Relaxed surfaces of Mg3Ni20As6 (Fm-3m)

Miller indices refer to the conventional cell with roughly a = 11.4 Å. A slab's termination, or an adsorbate's site, needn't be the most stable one. Unless it was free, the lattice is the bulk crystal's, which may come from another functional.

A (111) slab with H added as an adsorbate (12 As, 1 H, 6 Mg and 40 Ni atoms), relaxed in RPBE with the first 40 atoms held:
59
Lattice="8.1869 0 0 -4.0934 7.0901 0 0 0 26.0995" pbc="T T F"
As 0 2.426 6.282
Ni -1.976 3.586 6.307
Ni 1.976 3.586 6.307
As -1.993 5.877 6.282
As 1.993 5.877 6.282
Ni 0 7.008 6.307
Ni 1.809 1.045 6.636
Ni 6.378 1.045 6.636
Ni 4.093 5.001 6.636
Mg 4.093 2.363 7.069
Ni 0 4.727 7.398
Mg 0 0 8.467
Ni -1.256 2.598 8.53
Ni 1.256 2.598 8.53
Ni -2.471 4.703 8.53
Ni 2.471 4.703 8.53
Ni -1.215 6.878 8.53
Ni 1.215 6.878 8.53
Ni 4.093 2.363 9.612
Mg 0 4.727 10.107
As 2.16 1.247 10.192
As 6.027 1.247 10.192
As 4.093 4.596 10.192
Ni 0 1.802 10.741
Ni -2.533 6.189 10.741
Ni 2.533 6.189 10.741
Ni 4.093 0.09 11.045
Ni 2.124 3.5 11.045
Ni 6.063 3.5 11.045
Ni 2.124 1.226 12.554
Ni 6.063 1.226 12.554
Ni 4.093 4.637 12.554
Ni 0 2.925 12.859
Ni -1.561 5.628 12.859
Ni 1.561 5.628 12.859
As 4.093 0.13 13.408
As 2.16 3.48 13.408
As 6.027 3.48 13.408
Mg 0 0 13.493
Ni 4.093 2.363 13.988
Ni 2.468 0.052 15.059
Ni 5.691 0.059 15.098
Ni 6.928 2.15 15.085
Ni 1.256 2.156 15.091
Ni 2.866 4.947 15.074
Ni 5.292 4.928 15.059
Mg 0.001 4.764 15.157
Ni 0.024 0.051 16.218
Mg 4.093 2.413 16.495
Ni -1.793 3.688 16.972
Ni 1.806 3.704 16.982
Ni 0 6.945 17.124
As -2.111 5.952 17.169
As 2.09 5.967 17.236
Ni 6.224 1.178 17.342
As 0.023 2.3 17.335
Ni 4.085 4.837 17.31
Ni 2.02 1.171 17.397
H 3.531 1.093 18.076

A (111) slab with H added as an adsorbate (12 As, 1 H, 6 Mg and 40 Ni atoms), relaxed in RPBE with the first 40 atoms held:
59
Lattice="8.1869 0 0 -4.0934 7.0901 0 0 0 26.0995" pbc="T T F"
As 0 2.426 6.282
Ni -1.976 3.586 6.307
Ni 1.976 3.586 6.307
As -1.993 5.877 6.282
As 1.993 5.877 6.282
Ni 0 7.008 6.307
Ni 1.809 1.045 6.636
Ni 6.378 1.045 6.636
Ni 4.093 5.001 6.636
Mg 4.093 2.363 7.069
Ni 0 4.727 7.398
Mg 0 0 8.467
Ni -1.256 2.598 8.53
Ni 1.256 2.598 8.53
Ni -2.471 4.703 8.53
Ni 2.471 4.703 8.53
Ni -1.215 6.878 8.53
Ni 1.215 6.878 8.53
Ni 4.093 2.363 9.612
Mg 0 4.727 10.107
As 2.16 1.247 10.192
As 6.027 1.247 10.192
As 4.093 4.596 10.192
Ni 0 1.802 10.741
Ni -2.533 6.189 10.741
Ni 2.533 6.189 10.741
Ni 4.093 0.09 11.045
Ni 2.124 3.5 11.045
Ni 6.063 3.5 11.045
Ni 2.124 1.226 12.554
Ni 6.063 1.226 12.554
Ni 4.093 4.637 12.554
Ni 0 2.925 12.859
Ni -1.561 5.628 12.859
Ni 1.561 5.628 12.859
As 4.093 0.13 13.408
As 2.16 3.48 13.408
As 6.027 3.48 13.408
Mg 0 0 13.493
Ni 4.093 2.363 13.988
Ni 2.45 0.063 15.056
Ni 5.737 0.063 15.056
Ni 1.263 2.174 15.11
Ni 6.924 2.174 15.11
Mg 0 4.766 15.139
Ni 2.881 4.929 15.077
Ni 5.306 4.929 15.077
Ni 0 0.09 16.253
Mg 4.093 2.486 16.456
Ni -1.76 3.722 17.004
Ni 1.76 3.722 17.004
Ni 0 6.94 17.034
As -2.109 5.987 17.186
As 2.109 5.987 17.186
Ni 4.093 4.863 17.336
Ni 2.052 1.21 17.399
Ni 6.135 1.21 17.399
As 0 2.272 17.403
H 4.093 1.117 18.004

A (111) slab with H added as an adsorbate (12 As, 1 H, 6 Mg and 40 Ni atoms), relaxed in RPBE with the first 40 atoms held:
59
Lattice="8.1869 0 0 -4.0934 7.0901 0 0 0 26.0995" pbc="T T F"
As 0 2.426 6.282
Ni -1.976 3.586 6.307
Ni 1.976 3.586 6.307
As -1.993 5.877 6.282
As 1.993 5.877 6.282
Ni 0 7.008 6.307
Ni 1.809 1.045 6.636
Ni 6.378 1.045 6.636
Ni 4.093 5.001 6.636
Mg 4.093 2.363 7.069
Ni 0 4.727 7.398
Mg 0 0 8.467
Ni -1.256 2.598 8.53
Ni 1.256 2.598 8.53
Ni -2.471 4.703 8.53
Ni 2.471 4.703 8.53
Ni -1.215 6.878 8.53
Ni 1.215 6.878 8.53
Ni 4.093 2.363 9.612
Mg 0 4.727 10.107
As 2.16 1.247 10.192
As 6.027 1.247 10.192
As 4.093 4.596 10.192
Ni 0 1.802 10.741
Ni -2.533 6.189 10.741
Ni 2.533 6.189 10.741
Ni 4.093 0.09 11.045
Ni 2.124 3.5 11.045
Ni 6.063 3.5 11.045
Ni 2.124 1.226 12.554
Ni 6.063 1.226 12.554
Ni 4.093 4.637 12.554
Ni 0 2.925 12.859
Ni -1.561 5.628 12.859
Ni 1.561 5.628 12.859
As 4.093 0.13 13.408
As 2.16 3.48 13.408
As 6.027 3.48 13.408
Mg 0 0 13.493
Ni 4.093 2.363 13.988
Ni 2.484 0.034 15.091
Ni 5.712 0.025 15.063
Ni 1.265 2.135 15.073
Ni 6.928 2.131 15.063
Ni 2.877 4.927 15.073
Ni 5.306 4.921 15.091
Mg -0.024 4.741 15.173
Ni 8.134 0.03 16.218
Mg 4.071 2.376 16.499
Ni -1.855 3.66 17.038
Ni 1.801 3.687 16.967
Ni -0.004 6.867 17.038
As -0.013 2.293 17.248
As -2.093 5.935 17.247
As 2.101 5.955 17.248
Ni 1.954 1.142 17.319
Ni 4.082 4.827 17.319
Ni 6.152 1.175 17.375
H 5.052 1.81 18.226

A (111) slab with OH added as an adsorbate (12 As, 1 H, 6 Mg, 40 Ni and 1 O atoms), relaxed in RPBE with the first 40 atoms held:
60
Lattice="8.1869 0 0 -4.0934 7.0901 0 0 0 26.0995" pbc="T T F"
As 0 2.426 6.282
Ni -1.976 3.586 6.307
Ni 1.976 3.586 6.307
As -1.993 5.877 6.282
As 1.993 5.877 6.282
Ni 0 7.008 6.307
Ni 1.809 1.045 6.636
Ni 6.378 1.045 6.636
Ni 4.093 5.001 6.636
Mg 4.093 2.363 7.069
Ni 0 4.727 7.398
Mg 0 0 8.467
Ni -1.256 2.598 8.53
Ni 1.256 2.598 8.53
Ni -2.471 4.703 8.53
Ni 2.471 4.703 8.53
Ni -1.215 6.878 8.53
Ni 1.215 6.878 8.53
Ni 4.093 2.363 9.612
Mg 0 4.727 10.107
As 2.16 1.247 10.192
As 6.027 1.247 10.192
As 4.093 4.596 10.192
Ni 0 1.802 10.741
Ni -2.533 6.189 10.741
Ni 2.533 6.189 10.741
Ni 4.093 0.09 11.045
Ni 2.124 3.5 11.045
Ni 6.063 3.5 11.045
Ni 2.124 1.226 12.554
Ni 6.063 1.226 12.554
Ni 4.093 4.637 12.554
Ni 0 2.925 12.859
Ni -1.561 5.628 12.859
Ni 1.561 5.628 12.859
As 4.093 0.13 13.408
As 2.16 3.48 13.408
As 6.027 3.48 13.408
Mg 0 0 13.493
Ni 4.093 2.363 13.988
Ni 2.889 4.963 15.026
Ni 1.259 2.125 15.064
Ni 6.915 2.146 15.106
Ni -2.856 4.979 15.058
Ni 2.616 0.085 15.182
Ni 5.599 0.113 15.163
Mg -0.001 4.765 15.174
Ni 8.137 0.05 16.215
Mg 4.116 2.353 16.471
Ni 1.84 3.661 16.947
Ni -1.831 3.705 16.976
As 2.109 5.932 17.096
As -2.096 5.973 17.218
Ni 1.933 1.185 17.349
As -0.023 2.329 17.274
Ni 4.105 4.808 17.275
Ni -0.028 7.004 17.459
Ni 6.213 1.178 17.569
O 4.891 0.858 18.971
H 4.403 1.651 19.254

A (111) slab with OH added as an adsorbate (12 As, 1 H, 6 Mg, 40 Ni and 1 O atoms), relaxed in RPBE with the first 40 atoms held:
60
Lattice="8.1869 0 0 -4.0934 7.0901 0 0 0 26.0995" pbc="T T F"
As 0 2.426 6.282
Ni -1.976 3.586 6.307
Ni 1.976 3.586 6.307
As -1.993 5.877 6.282
As 1.993 5.877 6.282
Ni 0 7.008 6.307
Ni 1.809 1.045 6.636
Ni 6.378 1.045 6.636
Ni 4.093 5.001 6.636
Mg 4.093 2.363 7.069
Ni 0 4.727 7.398
Mg 0 0 8.467
Ni -1.256 2.598 8.53
Ni 1.256 2.598 8.53
Ni -2.471 4.703 8.53
Ni 2.471 4.703 8.53
Ni -1.215 6.878 8.53
Ni 1.215 6.878 8.53
Ni 4.093 2.363 9.612
Mg 0 4.727 10.107
As 2.16 1.247 10.192
As 6.027 1.247 10.192
As 4.093 4.596 10.192
Ni 0 1.802 10.741
Ni -2.533 6.189 10.741
Ni 2.533 6.189 10.741
Ni 4.093 0.09 11.045
Ni 2.124 3.5 11.045
Ni 6.063 3.5 11.045
Ni 2.124 1.226 12.554
Ni 6.063 1.226 12.554
Ni 4.093 4.637 12.554
Ni 0 2.925 12.859
Ni -1.561 5.628 12.859
Ni 1.561 5.628 12.859
As 4.093 0.13 13.408
As 2.16 3.48 13.408
As 6.027 3.48 13.408
Mg 0 0 13.493
Ni 4.093 2.363 13.988
Ni 1.252 2.123 15.046
Ni 2.459 0.012 15.055
Ni 5.688 0.004 15.087
Ni 6.854 2.118 15.085
Mg -0.058 4.696 15.144
Ni 2.841 4.929 15.084
Ni 5.265 4.878 15.089
Ni 4.003 7.082 16.226
Mg 4.036 2.329 16.517
Ni 1.783 3.712 16.956
Ni 0.004 6.751 16.952
As 0.008 2.276 17.142
Ni -1.839 3.671 17.164
As -2.12 5.941 17.183
Ni 1.95 1.117 17.283
Ni 4.066 4.801 17.347
As 2.115 5.954 17.382
Ni 6.174 1.137 17.457
O 5.024 2.555 18.339
H 5.011 2.58 19.307

A (111) slab with OH added as an adsorbate (12 As, 1 H, 6 Mg, 40 Ni and 1 O atoms), relaxed in RPBE with the first 40 atoms held:
60
Lattice="8.1869 0 0 -4.0934 7.0901 0 0 0 26.0995" pbc="T T F"
As 0 2.426 6.282
Ni -1.976 3.586 6.307
Ni 1.976 3.586 6.307
As -1.993 5.877 6.282
As 1.993 5.877 6.282
Ni 0 7.008 6.307
Ni 1.809 1.045 6.636
Ni 6.378 1.045 6.636
Ni 4.093 5.001 6.636
Mg 4.093 2.363 7.069
Ni 0 4.727 7.398
Mg 0 0 8.467
Ni -1.256 2.598 8.53
Ni 1.256 2.598 8.53
Ni -2.471 4.703 8.53
Ni 2.471 4.703 8.53
Ni -1.215 6.878 8.53
Ni 1.215 6.878 8.53
Ni 4.093 2.363 9.612
Mg 0 4.727 10.107
As 2.16 1.247 10.192
As 6.027 1.247 10.192
As 4.093 4.596 10.192
Ni 0 1.802 10.741
Ni -2.533 6.189 10.741
Ni 2.533 6.189 10.741
Ni 4.093 0.09 11.045
Ni 2.124 3.5 11.045
Ni 6.063 3.5 11.045
Ni 2.124 1.226 12.554
Ni 6.063 1.226 12.554
Ni 4.093 4.637 12.554
Ni 0 2.925 12.859
Ni -1.561 5.628 12.859
Ni 1.561 5.628 12.859
As 4.093 0.13 13.408
As 2.16 3.48 13.408
As 6.027 3.48 13.408
Mg 0 0 13.493
Ni 4.093 2.363 13.988
Ni 2.473 0.037 15.084
Ni 5.714 0.037 15.084
Ni 1.269 2.123 15.084
Ni 6.918 2.123 15.084
Mg 0 4.727 15.074
Ni 2.889 4.93 15.084
Ni 5.298 4.93 15.084
Ni 0 0 16.295
Mg 4.093 2.363 16.398
Ni -1.697 3.747 16.937
Ni 1.697 3.747 16.937
Ni 0 6.686 16.937
As 0 2.242 17.298
As -2.152 5.969 17.298
As 2.152 5.969 17.298
Ni 2.049 1.183 17.409
Ni 6.137 1.183 17.409
Ni 4.093 4.724 17.409
O 4.093 2.363 18.349
H 4.093 2.363 19.316

A (111) slab (12 As, 6 Mg and 40 Ni atoms), relaxed in RPBE with the first 40 atoms held:
58
Lattice="8.1869 0 0 -4.0934 7.0901 0 0 0 26.0995" pbc="T T F"
As 0 2.426 6.282
Ni -1.976 3.586 6.307
Ni 1.976 3.586 6.307
As -1.993 5.877 6.282
As 1.993 5.877 6.282
Ni 0 7.008 6.307
Ni 1.809 1.045 6.636
Ni 6.378 1.045 6.636
Ni 4.093 5.001 6.636
Mg 4.093 2.363 7.069
Ni 0 4.727 7.398
Mg 0 0 8.467
Ni -1.256 2.598 8.53
Ni 1.256 2.598 8.53
Ni -2.471 4.703 8.53
Ni 2.471 4.703 8.53
Ni -1.215 6.878 8.53
Ni 1.215 6.878 8.53
Ni 4.093 2.363 9.612
Mg 0 4.727 10.107
As 2.16 1.247 10.192
As 6.027 1.247 10.192
As 4.093 4.596 10.192
Ni 0 1.802 10.741
Ni -2.533 6.189 10.741
Ni 2.533 6.189 10.741
Ni 4.093 0.09 11.045
Ni 2.124 3.5 11.045
Ni 6.063 3.5 11.045
Ni 2.124 1.226 12.554
Ni 6.063 1.226 12.554
Ni 4.093 4.637 12.554
Ni 0 2.925 12.859
Ni -1.561 5.628 12.859
Ni 1.561 5.628 12.859
As 4.093 0.13 13.408
As 2.16 3.48 13.408
As 6.027 3.48 13.408
Mg 0 0 13.493
Ni 4.093 2.363 13.988
Ni 2.473 0.022 15.074
Ni 5.713 0.023 15.075
Ni 1.257 2.127 15.073
Ni 6.93 2.127 15.073
Mg 0 4.726 15.131
Ni 2.878 4.936 15.074
Ni 5.309 4.936 15.074
Ni 4.093 7.088 16.204
Mg 4.093 2.36 16.519
Ni -1.803 3.683 16.966
Ni 1.802 3.682 16.966
Ni -0.001 6.806 16.967
Ni 1.979 1.14 17.3
Ni 6.207 1.14 17.301
As -0.001 2.292 17.325
Ni 4.093 4.801 17.301
As -2.106 5.939 17.326
As 2.103 5.938 17.323
